Relaxed structures from a DFT study of these cases:
- (cyclopentadienyl)tris(dimethylamido)hafnium adsorbed on a full inhibitor layer of butylamine (bound by BuNH2 → C4H10N* + ½ H2; 6.1 per nm²) on bare Cu(111)
- the reaction HfCp(NMe2)3 → Hf(C5H5)(NMe2)2* + NMe2* (HfCp(NMe2)3 = (cyclopentadienyl)tris(dimethylamido)hafnium) at a full inhibitor layer of butylamine (bound by BuNH2 → C4H10N* + ½ H2; 6.1 per nm²) on bare Cu(111)
- the reaction [C4H10N]* + HfCp(NMe2)3 → NMe2* + [C4H10N]Hf(C5H5)(NMe2)2 (HfCp(NMe2)3 = (cyclopentadienyl)tris(dimethylamido)hafnium) at a full inhibitor layer of butylamine (bound by BuNH2 → C4H10N* + ½ H2; 6.1 per nm²) on bare Cu(111)
- the reaction HfCp(NMe2)3 → C11H22HfN3* + H* (by C-H scission; HfCp(NMe2)3 = (cyclopentadienyl)tris(dimethylamido)hafnium) at a full inhibitor layer of butylamine (bound by BuNH2 → C4H10N* + ½ H2; 6.1 per nm²) on bare Cu(111)
- (cyclopentadienyl)tris(dimethylamido)hafnium adsorbed on a full inhibitor layer of butylamine (bound by BuNH2 → C4H10N* + ½ H2; 6.1 per nm²), less one molecule per cell, on bare Cu(111)
- the reaction HfCp(NMe2)3 → C11H22HfN3* + H* (by C-H scission; HfCp(NMe2)3 = (cyclopentadienyl)tris(dimethylamido)hafnium) at a full inhibitor layer of butylamine (bound by BuNH2 → C4H10N* + ½ H2; 6.1 per nm²), less one molecule per cell, on bare Cu(111)
- the reaction [C4H10N]* + HfCp(NMe2)3 → NMe2* + [C4H10N]Hf(C5H5)(NMe2)2 (HfCp(NMe2)3 = (cyclopentadienyl)tris(dimethylamido)hafnium) at a full inhibitor layer of butylamine (bound by BuNH2 → C4H10N* + ½ H2; 6.1 per nm²), less one molecule per cell, on bare Cu(111)
- the reaction HfCp(NMe2)3 → Hf(C5H5)(NMe2)2* + NMe2* (HfCp(NMe2)3 = (cyclopentadienyl)tris(dimethylamido)hafnium) at a full inhibitor layer of butylamine (bound by BuNH2 → C4H10N* + ½ H2; 6.1 per nm²), less one molecule per cell, on bare Cu(111)

They can include metastable forms and reference structures, such as a clean host or a free molecule. Learned potentials proposed many of the starting structures, and made any amorphous part.

A slab (C43Cu108H103HfN11), relaxed in r2SCAN+rVV10 with the first 54 atoms held:
266
Lattice="13.0813 0 0 -6.5407 11.3288 0 0 0 35" pbc="T T F"
Cu 2.907 0 6
Cu 7.267 0 6
Cu 11.628 0 6
Cu 0.727 1.259 6
Cu 5.087 1.259 6
Cu 9.448 1.259 6
Cu -1.454 2.518 6
Cu 2.907 2.518 6
Cu 7.267 2.518 6
Cu 0.727 3.776 6
Cu 5.087 3.776 6
Cu 9.448 3.776 6
Cu -1.454 5.035 6
Cu 2.907 5.035 6
Cu 7.267 5.035 6
Cu -3.634 6.294 6
Cu 0.727 6.294 6
Cu 5.087 6.294 6
Cu -1.454 7.553 6
Cu 2.907 7.553 6
Cu 7.267 7.553 6
Cu -3.634 8.811 6
Cu 0.727 8.811 6
Cu 5.087 8.811 6
Cu -5.814 10.07 6
Cu -1.453 10.07 6
Cu 2.907 10.07 6
Cu 1.454 0 8.055
Cu 5.814 0 8.055
Cu 10.174 0 8.055
Cu -0.727 1.259 8.055
Cu 3.634 1.259 8.055
Cu 7.994 1.259 8.055
Cu 1.454 2.518 8.055
Cu 5.814 2.518 8.055
Cu 10.174 2.518 8.055
Cu -0.727 3.776 8.055
Cu 3.634 3.776 8.055
Cu 7.994 3.776 8.055
Cu -2.907 5.035 8.055
Cu 1.454 5.035 8.055
Cu 5.814 5.035 8.055
Cu -0.727 6.294 8.055
Cu 3.634 6.294 8.055
Cu 7.994 6.294 8.055
Cu -2.907 7.553 8.055
Cu 1.454 7.553 8.055
Cu 5.814 7.553 8.055
Cu -5.087 8.811 8.055
Cu -0.727 8.811 8.055
Cu 3.634 8.811 8.055
Cu -2.907 10.07 8.055
Cu 1.454 10.07 8.055
Cu 5.814 10.07 8.055
Cu 4.326 0.02 10.125
Cu 8.697 0.01 10.141
Cu 13.048 0.02 10.122
Cu 2.165 1.235 10.075
Cu 6.53 1.233 10.08
Cu 10.888 1.236 10.079
Cu 0.031 2.51 10.121
Cu 4.394 2.502 10.121
Cu 8.755 2.498 10.121
Cu 2.155 3.791 10.117
Cu 6.516 3.792 10.122
Cu 10.88 3.799 10.12
Cu -0.005 5.026 10.096
Cu 4.349 5.009 10.075
Cu 8.709 5.011 10.075
Cu -2.155 6.28 10.118
Cu 2.199 6.264 10.107
Cu 6.576 6.275 10.125
Cu -0.035 7.553 10.108
Cu 4.362 7.563 10.079
Cu 8.691 7.574 10.123
Cu -2.197 8.788 10.077
Cu 2.175 8.803 10.051
Cu 6.524 8.79 10.081
Cu -4.334 10.056 10.124
Cu 0.008 10.076 10.08
Cu 4.381 10.055 10.141
Cu 2.899 2.508 11.993
Cu 7.262 2.489 11.996
Cu 11.624 2.511 12
Cu 5.08 6.285 11.992
Cu 9.444 6.284 11.995
Cu -1.459 10.058 11.995
Cu 7.247 10.051 11.998
Cu 0.765 6.36 12.068
Cu 2.907 7.567 12.101
Cu 0.74 8.818 12.102
Cu 2.866 9.999 12.063
Cu 2.91 0.011 12.247
Cu 11.629 0.004 12.239
Cu 0.724 1.287 12.232
Cu 5.088 1.27 12.244
Cu 9.449 1.26 12.238
Cu 0.748 3.812 12.234
Cu 5.104 3.787 12.24
Cu 9.472 3.787 12.229
Cu 7.276 5.046 12.245
Cu -1.435 5.073 12.231
Cu 2.913 5.074 12.239
Cu -1.42 7.581 12.244
Cu 7.277 7.56 12.249
Cu -3.63 8.829 12.25
Cu 5.069 8.815 12.262
Cu 0.737 11.313 12.264
N 10.485 0.538 13.783
N 1.766 0.578 13.776
N 6.129 0.582 13.789
N 3.963 4.343 13.77
N 8.337 4.334 13.772
N -0.346 4.446 13.771
N -2.572 8.122 13.782
N 6.159 8.125 13.792
H 3.481 3.544 14.168
H 7.895 3.51 14.164
H -0.804 3.653 14.207
H -3.014 7.296 14.172
H 5.656 7.34 14.189
H -5.27 11.114 14.17
H -0.845 11.087 14.191
H 3.483 11.06 14.197
H 12.067 1.516 14.799
H 3.311 1.579 14.818
H 6.205 2.427 14.824
H 10.537 2.406 14.782
C 0.155 5.322 14.848
H 5.484 5.362 14.833
H 1.243 5.457 14.753
H 3.912 6.182 14.828
H 8.463 6.173 14.809
H -0.289 6.325 14.762
H 7.704 9.141 14.82
H -2.454 9.947 14.846
C 2.226 1.406 14.902
C 6.613 1.407 14.908
C 10.973 1.397 14.874
H 7.711 1.493 14.871
H 1.739 2.395 14.873
C 8.834 5.14 14.899
C 4.396 5.193 14.89
H 9.935 5.19 14.879
C -2.065 8.918 14.912
H -0.966 8.985 14.872
C 6.622 8.955 14.916
H 6.121 9.937 14.9
C 1.928 0.74 16.236
C 6.204 0.81 16.246
C 10.632 0.837 16.245
H 2.982 4.327 16.239
C 4.056 4.558 16.228
C 8.383 4.559 16.23
C -0.172 4.73 16.208
H 6.857 7.299 16.248
C -2.481 8.311 16.243
C 6.344 8.272 16.246
H 0.852 0.518 16.282
H 5.109 0.715 16.263
H 9.543 0.706 16.316
H 8.694 3.506 16.272
H 4.577 3.594 16.303
H 0.259 3.72 16.258
H -1.26 4.596 16.277
H 7.285 4.554 16.259
H -2.139 7.267 16.27
H 5.27 8.052 16.304
H -3.578 8.274 16.28
H -4.099 11.098 16.266
H 0.061 11.117 16.309
H 4.528 11.161 16.338
H -0.877 1.851 17.309
H 10.683 2.716 17.292
H 1.4 5.678 17.324
H 3.861 6.378 17.348
C 11.119 1.715 17.391
H 3.395 1.789 17.41
H 1.817 2.538 17.407
H 6.3 2.635 17.386
H 10.02 5.282 17.422
C 4.398 5.425 17.431
C 0.315 5.542 17.399
H 5.463 5.68 17.41
H 8.637 6.348 17.398
H -0.117 6.549 17.366
H -0.853 9.05 17.444
H -5.268 9.357 17.389
H -2.255 10.098 17.422
C 2.323 1.567 17.452
C 6.664 1.604 17.462
H 7.758 1.673 17.454
C 8.924 5.292 17.45
C -1.95 9.046 17.466
C 6.76 9.067 17.476
H 6.196 10.007 17.509
C -0.036 4.869 18.721
C 1.991 0.878 18.77
H 5.109 0.951 18.83
C 6.202 0.986 18.775
C 10.776 1.138 18.757
H 0.391 3.863 18.777
H 2.996 4.49 18.797
H 7.349 4.707 18.827
C 8.442 4.69 18.764
H -1.12 4.767 18.833
C 4.057 4.759 18.757
H 7.165 7.39 18.794
C 6.552 8.295 18.773
H -3.522 8.436 18.835
C -2.43 8.43 18.774
H 11.236 0.154 18.885
H 0.917 0.683 18.851
H 9.696 1.009 18.865
H 8.758 3.647 18.856
H 4.63 3.837 18.896
H -2.102 7.389 18.86
H 5.511 7.977 18.886
H -4.035 11.245 18.853
H 0.031 11.292 18.88
H 2.201 6.966 19.275
H 3.676 9.203 19.282
H 2.286 1.49 19.626
H 6.56 1.559 19.635
H 11.126 1.779 19.569
H 8.835 5.237 19.624
H 0.336 5.434 19.577
H 4.265 5.42 19.602
H 6.814 8.895 19.647
H -2.04 8.975 19.636
C 1.945 7.893 19.767
C 2.728 9.07 19.782
C 0.787 8.133 20.543
C 2.046 10.043 20.554
H -0.014 7.434 20.736
H 2.394 11.044 20.764
H 4.849 10.333 20.865
C 0.848 9.466 21.023
H 2.656 4.493 21.222
H 0.109 9.945 21.648
H 4.995 5.061 21.789
H 1.353 5.537 21.82
H 6.252 9.905 21.851
C 5.195 10.209 21.889
C 2.351 5.151 22.05
Hf 2.699 8.179 22.182
N 3.292 6.231 22.261
H 5.166 11.194 22.381
C 4.61 5.722 22.581
N 4.397 9.237 22.598
H 5.317 6.543 22.707
H 2.255 4.521 22.948
H 4.596 5.132 23.511
H 1.453 10.403 23.746
N 1.66 8.317 23.94
H 5.948 8.711 23.942
C 4.908 9.071 23.952
H 0.035 9.593 24.442
C 1.137 9.585 24.4
H 1.748 6.306 24.523
H 4.309 8.351 24.514
H 4.896 10.022 24.506
H 0.228 7.119 24.948
C 1.319 7.251 24.855
H 1.5 9.821 25.413
H 1.7 7.457 25.869

A slab (C43Cu108H103HfN11), relaxed in r2SCAN+rVV10 with the first 54 atoms held:
266
Lattice="13.0813 0 0 -6.5407 11.3288 0 0 0 35" pbc="T T F"
Cu 2.907 0 6
Cu 7.267 0 6
Cu 11.628 0 6
Cu 0.727 1.259 6
Cu 5.087 1.259 6
Cu 9.448 1.259 6
Cu -1.454 2.518 6
Cu 2.907 2.518 6
Cu 7.267 2.518 6
Cu 0.727 3.776 6
Cu 5.087 3.776 6
Cu 9.448 3.776 6
Cu -1.454 5.035 6
Cu 2.907 5.035 6
Cu 7.267 5.035 6
Cu -3.634 6.294 6
Cu 0.727 6.294 6
Cu 5.087 6.294 6
Cu -1.454 7.553 6
Cu 2.907 7.553 6
Cu 7.267 7.553 6
Cu -3.634 8.811 6
Cu 0.727 8.811 6
Cu 5.087 8.811 6
Cu -5.814 10.07 6
Cu -1.453 10.07 6
Cu 2.907 10.07 6
Cu 1.454 0 8.055
Cu 5.814 0 8.055
Cu 10.174 0 8.055
Cu -0.727 1.259 8.055
Cu 3.634 1.259 8.055
Cu 7.994 1.259 8.055
Cu 1.454 2.518 8.055
Cu 5.814 2.518 8.055
Cu 10.174 2.518 8.055
Cu -0.727 3.776 8.055
Cu 3.634 3.776 8.055
Cu 7.994 3.776 8.055
Cu -2.907 5.035 8.055
Cu 1.454 5.035 8.055
Cu 5.814 5.035 8.055
Cu -0.727 6.294 8.055
Cu 3.634 6.294 8.055
Cu 7.994 6.294 8.055
Cu -2.907 7.553 8.055
Cu 1.454 7.553 8.055
Cu 5.814 7.553 8.055
Cu -5.087 8.811 8.055
Cu -0.727 8.811 8.055
Cu 3.634 8.811 8.055
Cu -2.907 10.07 8.055
Cu 1.454 10.07 8.055
Cu 5.814 10.07 8.055
Cu 2.182 8.804 10.046
Cu 4.32 0.019 10.115
Cu 13.042 0.022 10.113
Cu 2.167 1.241 10.072
Cu 6.535 1.229 10.092
Cu 10.89 1.239 10.087
Cu 0.034 2.519 10.108
Cu 4.401 2.504 10.112
Cu 8.764 2.499 10.128
Cu -2.199 3.808 10.128
Cu 2.176 3.799 10.104
Cu 6.525 3.782 10.115
Cu 0.002 5.04 10.098
Cu 4.373 5.036 10.115
Cu 8.7 5.012 10.071
Cu -2.143 6.284 10.121
Cu 2.2 6.27 10.1
Cu 4.373 7.518 10.119
Cu -0.035 7.566 10.117
Cu 8.675 7.557 10.095
Cu -2.199 8.788 10.079
Cu 6.51 8.776 10.068
Cu 4.369 10.05 10.134
Cu -4.345 10.056 10.11
Cu 0.012 10.081 10.093
Cu 8.7 0.016 10.161
Cu 6.525 6.251 10.17
Cu -1.441 2.523 12.002
Cu 2.915 2.512 11.985
Cu 7.279 2.48 12.013
Cu -3.625 6.28 11.972
Cu 7.226 10.045 11.98
Cu -1.471 10.067 11.995
Cu 0.772 6.385 12.089
Cu 2.883 7.585 12.078
Cu 0.721 8.848 12.134
Cu 2.86 10.011 12.089
Cu 2.885 0.004 12.239
Cu 11.629 0.005 12.232
Cu 5.075 1.234 12.227
Cu 0.726 1.294 12.204
Cu 0.785 3.823 12.18
Cu 5.131 3.78 12.192
Cu 9.504 3.782 12.246
Cu 7.324 4.999 12.202
Cu 2.964 5.129 12.189
Cu 7.26 7.519 12.165
Cu -3.673 8.821 12.18
Cu 5.044 8.811 12.192
Cu 7.312 0.025 12.326
Cu 9.482 1.275 12.277
Cu -1.405 5.091 12.257
Cu -1.424 7.612 12.276
N 6.085 8.001 13.645
N 4.04 4.433 13.691
N -2.707 8.118 13.74
N 6.052 0.533 13.812
N 10.55 0.537 13.813
N 1.744 0.601 13.765
N -0.255 4.423 13.751
N 8.366 4.368 13.783
H 5.537 7.235 14.013
H 3.494 3.676 14.089
H -3.075 7.246 14.099
Cu 2.186 8.723 14.073
H -0.68 3.609 14.184
H -0.749 10.943 14.162
H 3.493 11.091 14.231
H -5.318 11.168 14.187
H 7.949 3.572 14.256
H 6.237 2.441 14.644
H 0.294 6.278 14.604
H -2.336 10.001 14.577
H 12.144 1.609 14.679
H 3.242 1.78 14.657
H -3.125 5.448 14.655
H 5.629 5.405 14.68
H 8.384 6.281 14.684
C 6.567 8.844 14.748
H 7.659 8.959 14.67
H 6.137 9.856 14.666
H 1.48 5.01 14.842
C 0.397 5.204 14.816
C 4.554 5.22 14.823
C 8.874 5.3 14.799
C 11.088 1.376 14.893
C 2.201 1.482 14.85
H 10.557 2.343 14.938
H 1.604 2.409 14.884
H 4.048 6.197 14.877
C -2.451 8.959 14.906
C 6.187 1.397 14.984
H -0.342 8.624 15.063
H 8.296 1.383 15.305
H 5.27 1.327 15.591
H 2.386 8.759 15.596
H -3.337 8.959 15.561
C -1.232 8.517 15.7
C 7.398 1.075 15.855
H -1.326 7.444 15.912
H 0.938 11.314 15.969
H 4.841 3.514 16.093
C 4.341 4.489 16.139
C 6.226 8.285 16.12
C 2.115 0.789 16.2
H 3.268 4.28 16.244
C 8.644 4.811 16.213
C -0.198 4.871 16.171
H -1.278 5.069 16.15
H 6.53 7.232 16.154
H 4.986 11.074 16.222
H -3.761 11.244 16.201
H 1.096 0.397 16.312
C 11.003 0.708 16.26
H -0.093 3.79 16.334
H 7.574 4.604 16.331
H 5.136 8.305 16.254
H 9.165 3.854 16.352
H 9.955 0.472 16.475
H -1.271 10.355 16.79
C -1.056 9.3 16.994
H 7.138 2.809 17.113
H -2.94 6.059 17.12
H -5.08 9.011 17.081
C 7.357 1.745 17.231
H -0.444 1.77 17.162
H 0.355 6.691 17.177
H 8.534 6.739 17.151
C 6.918 9.045 17.244
H 6.648 10.104 17.188
H 3.444 2.096 17.266
H 1.528 5.406 17.322
H 5.903 5.407 17.299
C 0.45 5.611 17.33
C 9.088 5.803 17.277
H 4.382 6.257 17.342
H -0.005 9.262 17.305
C 11.58 1.577 17.371
C 2.439 1.683 17.388
H 1.763 2.548 17.391
H 11.089 2.558 17.355
C 4.82 5.256 17.361
H 8.356 1.7 17.683
H 2.682 7.751 17.716
H 2.526 9.905 17.704
H 5.319 1.263 17.845
H -2.995 8.775 17.845
C -1.941 8.81 18.136
C 6.345 1.143 18.199
H 6.518 0.074 18.321
H -1.652 7.801 18.445
C 6.59 8.525 18.636
H 3.032 0.094 18.736
C 2.343 0.944 18.715
H 4.948 3.569 18.718
C 4.484 4.557 18.671
C -0.147 5.212 18.674
H -1.233 5.342 18.672
C 8.893 5.272 18.691
H 6.784 7.451 18.719
C 11.445 0.966 18.759
H 3.404 4.414 18.774
H 9.469 4.354 18.846
C 2.762 7.643 18.803
C 2.229 9.929 18.751
H 5.359 11.301 18.8
H 1.334 0.552 18.874
H 0.053 4.159 18.895
H 7.842 5.031 18.878
H 5.536 8.693 18.872
H 10.393 0.851 19.035
H -1.87 9.461 19.012
H 2.216 6.752 19.11
H 3.813 7.511 19.074
H 6.409 1.618 19.183
H 1.898 10.857 19.196
H 9.208 5.999 19.442
H 7.184 9.033 19.4
H 11.925 1.587 19.52
H 4.832 5.129 19.535
H 0.25 5.816 19.496
N 2.226 8.83 19.477
H 2.588 1.595 19.559
H -0.299 10.528 20.248
H 1.998 4.893 20.832
H 4.18 10.215 20.928
H 3.233 6.091 21.248
C -0.004 10.252 21.247
H 5.589 9.321 21.499
C 2.325 5.6 21.607
Hf 1.798 8.508 21.563
H 8.24 0.304 21.661
H -0.27 5.156 21.714
H -1.408 8.603 21.728
C 4.594 9.686 21.791
N 1.28 6.572 21.915
C -0.59 9.238 22.033
C 1.051 10.834 21.993
N 3.732 8.591 22.196
C 0.117 5.887 22.437
H 2.593 5.015 22.498
H 4.738 10.417 22.602
H -0.685 6.586 22.666
H 5.259 7.41 23.05
C 1.119 10.172 23.245
C 4.294 7.865 23.314
C 0.106 9.181 23.266
H 0.363 5.333 23.355
H 3.622 7.066 23.634
H 1.821 10.382 24.038
H -0.091 8.498 24.078
H 4.473 8.523 24.179

A slab (C43Cu108H103HfN11), relaxed in r2SCAN+rVV10 with the first 54 atoms held:
266
Lattice="13.0813 0 0 -6.5407 11.3288 0 0 0 35" pbc="T T F"
Cu 2.907 0 6
Cu 7.267 0 6
Cu 11.628 0 6
Cu 0.727 1.259 6
Cu 5.087 1.259 6
Cu 9.448 1.259 6
Cu -1.454 2.518 6
Cu 2.907 2.518 6
Cu 7.267 2.518 6
Cu 0.727 3.776 6
Cu 5.087 3.776 6
Cu 9.448 3.776 6
Cu -1.454 5.035 6
Cu 2.907 5.035 6
Cu 7.267 5.035 6
Cu -3.634 6.294 6
Cu 0.727 6.294 6
Cu 5.087 6.294 6
Cu -1.454 7.553 6
Cu 2.907 7.553 6
Cu 7.267 7.553 6
Cu -3.634 8.811 6
Cu 0.727 8.811 6
Cu 5.087 8.811 6
Cu -5.814 10.07 6
Cu -1.453 10.07 6
Cu 2.907 10.07 6
Cu 1.454 0 8.055
Cu 5.814 0 8.055
Cu 10.174 0 8.055
Cu -0.727 1.259 8.055
Cu 3.634 1.259 8.055
Cu 7.994 1.259 8.055
Cu 1.454 2.518 8.055
Cu 5.814 2.518 8.055
Cu 10.174 2.518 8.055
Cu -0.727 3.776 8.055
Cu 3.634 3.776 8.055
Cu 7.994 3.776 8.055
Cu -2.907 5.035 8.055
Cu 1.454 5.035 8.055
Cu 5.814 5.035 8.055
Cu -0.727 6.294 8.055
Cu 3.634 6.294 8.055
Cu 7.994 6.294 8.055
Cu -2.907 7.553 8.055
Cu 1.454 7.553 8.055
Cu 5.814 7.553 8.055
Cu -5.087 8.811 8.055
Cu -0.727 8.811 8.055
Cu 3.634 8.811 8.055
Cu -2.907 10.07 8.055
Cu 1.454 10.07 8.055
Cu 5.814 10.07 8.055
Cu 2.184 8.799 10.046
Cu 4.327 0.027 10.123
Cu 13.045 0.02 10.118
Cu 2.166 1.24 10.074
Cu 6.535 1.229 10.083
Cu 10.889 1.234 10.082
Cu 0.036 2.515 10.118
Cu 4.4 2.513 10.113
Cu 8.762 2.498 10.123
Cu 2.171 3.798 10.106
Cu 6.523 3.791 10.111
Cu 10.877 3.8 10.122
Cu 0 5.033 10.094
Cu 4.37 5.042 10.118
Cu 8.7 5.016 10.074
Cu -2.152 6.28 10.111
Cu 2.202 6.268 10.102
Cu 4.372 7.52 10.122
Cu -0.037 7.557 10.107
Cu 8.684 7.564 10.11
Cu -2.197 8.789 10.077
Cu 6.512 8.779 10.07
Cu 4.372 10.047 10.139
Cu -4.338 10.055 10.117
Cu 0.012 10.074 10.082
Cu 8.7 0.008 10.15
Cu 6.524 6.263 10.172
Cu -1.45 2.512 11.998
Cu 2.909 2.513 11.985
Cu 7.273 2.487 11.995
Cu -3.621 6.283 11.989
Cu 7.237 10.045 11.986
Cu -1.459 10.067 11.992
Cu 0.769 6.37 12.08
Cu 2.881 7.576 12.091
Cu 0.717 8.828 12.115
Cu 2.858 10 12.087
Cu 2.911 0.017 12.234
Cu 11.624 0.004 12.234
Cu 0.727 1.284 12.229
Cu 5.09 1.279 12.24
Cu 0.776 3.819 12.203
Cu 5.136 3.816 12.192
Cu 7.32 5.028 12.196
Cu -1.425 5.073 12.22
Cu 2.945 5.11 12.199
Cu 7.292 7.546 12.173
Cu -1.429 7.58 12.243
Cu -3.63 8.84 12.227
Cu 5.048 8.8 12.204
Cu 9.457 1.26 12.251
Cu 9.491 3.783 12.25
Cu 0.742 11.32 12.287
N 6.088 7.966 13.647
N 4.008 4.391 13.699
N -0.303 4.455 13.737
N 1.757 0.547 13.77
N 10.505 0.547 13.795
N 6.121 0.615 13.797
N 8.32 4.351 13.773
N -2.591 8.138 13.769
H 5.59 7.149 13.977
H 3.532 3.573 14.067
Cu 2.136 8.739 14.074
H 7.857 3.541 14.171
H -0.728 3.643 14.172
H -3.062 7.333 14.168
H -5.26 11.068 14.157
H -0.839 11.11 14.195
H 3.509 11.073 14.229
H 10.626 2.443 14.724
H -0.194 6.351 14.688
H 6.113 9.802 14.702
H 3.313 1.521 14.829
H 12.125 1.505 14.77
C 0.194 5.329 14.814
H 5.524 5.318 14.848
H 9.856 5.335 14.848
H 1.29 5.416 14.773
H 3.979 6.191 14.822
H 8.31 6.197 14.816
C 6.521 8.782 14.793
H 7.619 8.88 14.791
H -0.978 9.03 14.826
H -2.487 9.964 14.838
C 2.224 1.365 14.901
C 6.608 1.434 14.917
C 11.027 1.424 14.853
H 7.703 1.547 14.859
H 1.757 2.362 14.87
H 6.172 2.444 14.861
C 4.431 5.188 14.861
C 8.764 5.196 14.892
C -2.076 8.943 14.888
H 2.247 8.865 15.601
H 4.98 8.16 16.143
C 6.077 8.2 16.125
C 1.897 0.698 16.227
H 4.478 3.515 16.203
H 0.158 3.752 16.249
H 2.939 4.361 16.155
C 4.026 4.516 16.165
C 8.392 4.579 16.231
H -1.325 4.687 16.167
C -0.231 4.775 16.159
H 6.435 7.165 16.191
H -2.069 7.288 16.237
C -2.45 8.318 16.221
H 0.816 0.506 16.26
H 5.161 0.635 16.272
C 6.247 0.799 16.252
C 10.683 0.94 16.255
H 8.842 3.578 16.291
H 7.305 4.426 16.255
H -3.545 8.239 16.276
H -4.16 11.04 16.255
H 0.174 11.134 16.299
H 9.591 0.876 16.355
H 4.519 11.245 16.385
H -0.734 1.919 17.193
H 10.886 2.874 17.166
C 11.262 1.858 17.325
H 1.312 5.692 17.328
H 3.974 6.309 17.34
H -0.173 6.61 17.261
C 6.588 8.988 17.323
H 7.681 9.066 17.268
H 6.213 10.016 17.27
H 3.384 1.698 17.417
H 1.825 2.488 17.414
H 6.21 2.615 17.41
C 4.413 5.308 17.406
C 8.818 5.404 17.436
H 5.499 5.459 17.417
H -3.181 5.571 17.396
C 0.222 5.593 17.353
H 8.362 6.399 17.374
C -1.932 9.07 17.438
H -0.838 9.134 17.385
H -2.294 10.104 17.408
C 2.306 1.503 17.451
C 6.654 1.615 17.472
H 7.739 1.769 17.464
H 2.24 8.025 17.897
H 2.534 10.233 18.293
C 10.952 1.424 18.747
H 2.901 4.476 18.724
C 3.984 4.64 18.705
H -1.308 4.842 18.699
C -0.222 4.969 18.671
C -2.358 8.421 18.749
C 6.188 8.373 18.657
H 0.869 0.639 18.828
C 1.948 0.806 18.757
H 5.16 0.817 18.834
C 6.245 0.951 18.78
H 4.46 3.663 18.829
H 0.224 3.979 18.807
H 7.37 4.593 18.837
C 8.45 4.75 18.761
H -1.957 7.406 18.834
H 6.566 7.351 18.752
H -3.448 8.343 18.812
H 5.098 8.334 18.755
H -4.106 11.156 18.825
H 11.329 0.415 18.939
H 9.873 1.413 18.924
H 8.929 3.771 18.86
C 1.876 7.833 18.913
H 0.781 7.861 18.882
H 0.167 11.292 18.867
H 2.186 6.837 19.231
C 2.627 10.031 19.357
H 11.404 2.1 19.478
H 0.063 5.582 19.53
H 6.582 8.955 19.495
H 2.256 1.394 19.626
H 6.554 1.542 19.647
H 4.245 5.255 19.572
H 8.76 5.363 19.611
H -2.018 8.994 19.615
N 2.374 8.832 19.85
H 2.958 10.81 20.03
H -0.233 10.066 20.843
H 4.766 8.644 21.149
H 2.474 4.665 21.228
H 5.198 10.342 21.324
H -0.664 7.469 21.364
H 1.06 5.663 21.562
C 0.004 9.556 21.766
C 4.908 9.444 21.887
C 2.037 5.367 21.95
H 4.706 5.435 21.983
C -0.209 8.182 22.039
Hf 2.257 8.445 21.954
N 2.897 6.518 22.152
H 5.755 9.153 22.524
C 4.18 6.098 22.685
N 3.697 9.665 22.666
H 1.875 4.816 22.889
H 4.824 6.954 22.887
C 0.613 10.136 22.896
H 0.919 11.168 22.986
H 10.661 0.347 23.133
C 0.271 7.915 23.344
H 4.056 5.542 23.626
C 3.877 10.724 23.628
H 0.26 6.957 23.841
C 0.788 9.122 23.873
H 2.976 10.869 24.221
H 4.704 10.498 24.315
H 1.232 9.245 24.85
